Relaxed structures: Fm-3m YSb(100) on Fm-3m K2PtCl6(100)

5 cells of YSb(100) on 2 of K2PtCl6(100), with [031] along [001]; the film is strained by −1.3% and −1.3% in the plane and +0.5% along its normal. The learned potential PET-MAD placed the film on the substrate, for up to three pairs of terminations. DFT then relaxed up to 6 Å on each side of the interface, with the rest of the substrate held and the rest of the film rigid, and the same atoms of each slab alone.

The interface (48 Cl, 16 K, 8 Pt, 20 Sb and 20 Y atoms), relaxed in r2SCAN+rVV10:
112
Lattice="6.8319 6.8319 0 -6.8319 6.8319 0 0 0 44.8" pbc="T T F"
Cl 3.388 3.41 6.641
Cl 3.388 10.242 6.641
K -3.474 6.827 7.102
K 3.358 6.827 7.102
Cl -1.757 1.769 9.006
Cl 1.751 5.043 9.045
Cl -1.768 5.064 9.007
Cl 5.064 5.064 9.007
Cl -1.757 8.601 9.006
Pt -3.415 10.243 8.994
Pt 3.417 10.243 8.994
Cl 1.751 11.875 9.045
Cl -5.067 8.595 9.055
Cl 1.765 8.595 9.055
Cl -3.391 3.414 11.32
Cl -3.391 10.245 11.32
K 0.003 3.412 11.425
K 0.003 10.244 11.425
K -3.413 6.827 11.503
Cl -0.006 6.83 11.55
K 3.419 6.827 11.503
Cl 6.826 6.83 11.55
Pt 0 0 13.882
Cl -1.645 1.645 13.882
Cl 1.645 1.645 13.882
Cl -5.187 5.187 13.882
Cl -1.645 5.187 13.882
Cl 1.645 5.187 13.882
Cl 5.187 5.187 13.882
Pt 0 6.832 13.882
Cl -1.645 8.477 13.882
Cl 1.645 8.477 13.882
Cl 0 0 16.209
Cl 0 6.832 16.209
K 0 3.416 16.298
K -3.416 6.832 16.298
K 3.416 6.832 16.298
K 0 10.248 16.298
Cl -3.416 3.416 16.386
Cl 3.416 3.416 16.386
Cl -1.771 1.771 18.713
Cl 1.771 1.771 18.713
Pt -3.416 3.416 18.713
Pt 3.416 3.416 18.713
Cl -5.061 5.061 18.713
Cl -1.771 5.061 18.713
Cl 1.771 5.061 18.713
Cl 5.061 5.061 18.713
Cl -1.771 8.602 18.713
Cl 1.771 8.602 18.713
Cl -3.377 3.433 21.038
Cl 3.399 3.418 21.038
K -0.011 10.263 21.036
K -0.002 3.382 21.117
K 3.422 6.817 21.128
Cl -0.049 0.053 21.191
K -3.418 6.83 21.16
Cl -0.049 6.673 21.266
Cl 1.694 8.508 23.344
Cl 1.64 12.02 23.41
Cl 5.143 5.176 23.471
Pt 6.794 6.805 23.534
Cl -5.189 8.435 23.521
Cl -1.617 8.5 23.462
Cl 1.707 5.237 23.635
Pt 0.058 6.879 23.586
Cl 5.149 8.451 23.585
Cl -1.611 5.247 23.764
K 0.064 10.27 25.277
K 0.08 3.327 25.419
Cl 0.025 13.567 25.919
Cl 0.109 7.105 25.965
Sb 2.653 4.859 28.648
Sb 4.033 9.027 28.634
Y 5.405 6.288 28.737
Y 1.282 7.593 28.721
Sb -0.072 10.36 28.738
Sb -1.471 6.235 28.814
Sb -5.521 7.671 28.805
Y -4.177 4.906 28.963
Y -2.801 8.989 28.97
Y -0.082 3.541 29.111
Y 2.669 4.917 31.855
Y -1.438 6.276 31.92
Sb 5.39 6.263 31.887
Y -5.547 7.618 31.921
Sb 1.292 7.629 31.888
Y 4.01 8.976 31.853
Y -0.074 10.361 31.875
Sb -0.076 3.53 32.043
Sb -4.174 4.888 31.979
Sb -2.81 9.005 31.982
Sb 2.657 4.897 34.987
Sb -1.443 6.263 34.987
Sb -5.542 7.63 34.987
Sb 4.023 8.996 34.987
Sb -0.076 10.362 34.987
Y -0.074 3.529 35.071
Y -4.173 4.895 35.071
Y 5.392 6.261 35.071
Y 1.292 7.628 35.071
Y -2.807 8.994 35.071
Y 2.656 4.897 37.982
Y -1.444 6.264 37.982
Y -5.543 7.63 37.982
Y 4.022 8.996 37.982
Y -0.077 10.363 37.982
Sb -0.076 3.531 38.252
Sb -4.175 4.897 38.252
Sb 5.389 6.264 38.252
Sb 1.29 7.63 38.252
Sb -2.809 8.996 38.252

The strained slab of Fm-3m YSb(100) alone (20 Sb and 20 Y atoms), relaxed in r2SCAN+rVV10:
40
Lattice="6.8319 6.8319 0 -6.8319 6.8319 0 0 0 23.04" pbc="T T F"
Sb 2.686 4.911 6.749
Sb -1.413 6.277 6.749
Sb -5.513 7.643 6.749
Sb 4.052 9.01 6.749
Sb -0.047 10.376 6.749
Y -0.047 3.544 6.994
Y -4.146 4.91 6.994
Y 5.419 6.277 6.994
Y 1.32 7.643 6.994
Y -2.78 9.009 6.994
Y 2.687 4.907 9.918
Y -1.412 6.274 9.918
Y -5.511 7.64 9.918
Y 4.054 9.006 9.918
Y -0.045 10.373 9.918
Sb -0.045 3.541 10.012
Sb -4.144 4.907 10.012
Sb 5.42 6.274 10.012
Sb 1.321 7.64 10.012
Sb -2.778 9.006 10.012
Sb 2.689 4.902 13.026
Sb -1.411 6.269 13.026
Sb -5.51 7.635 13.026
Sb 4.055 9.001 13.026
Sb -0.044 10.368 13.026
Y -0.042 3.534 13.111
Y -4.141 4.9 13.111
Y 5.424 6.267 13.111
Y 1.324 7.633 13.111
Y -2.775 8.999 13.111
Y 2.688 4.903 16.021
Y -1.411 6.269 16.021
Y -5.511 7.635 16.021
Y 4.054 9.002 16.021
Y -0.045 10.368 16.021
Sb -0.044 3.536 16.292
Sb -4.144 4.903 16.292
Sb 5.421 6.269 16.292
Sb 1.322 7.636 16.292
Sb -2.777 9.002 16.292
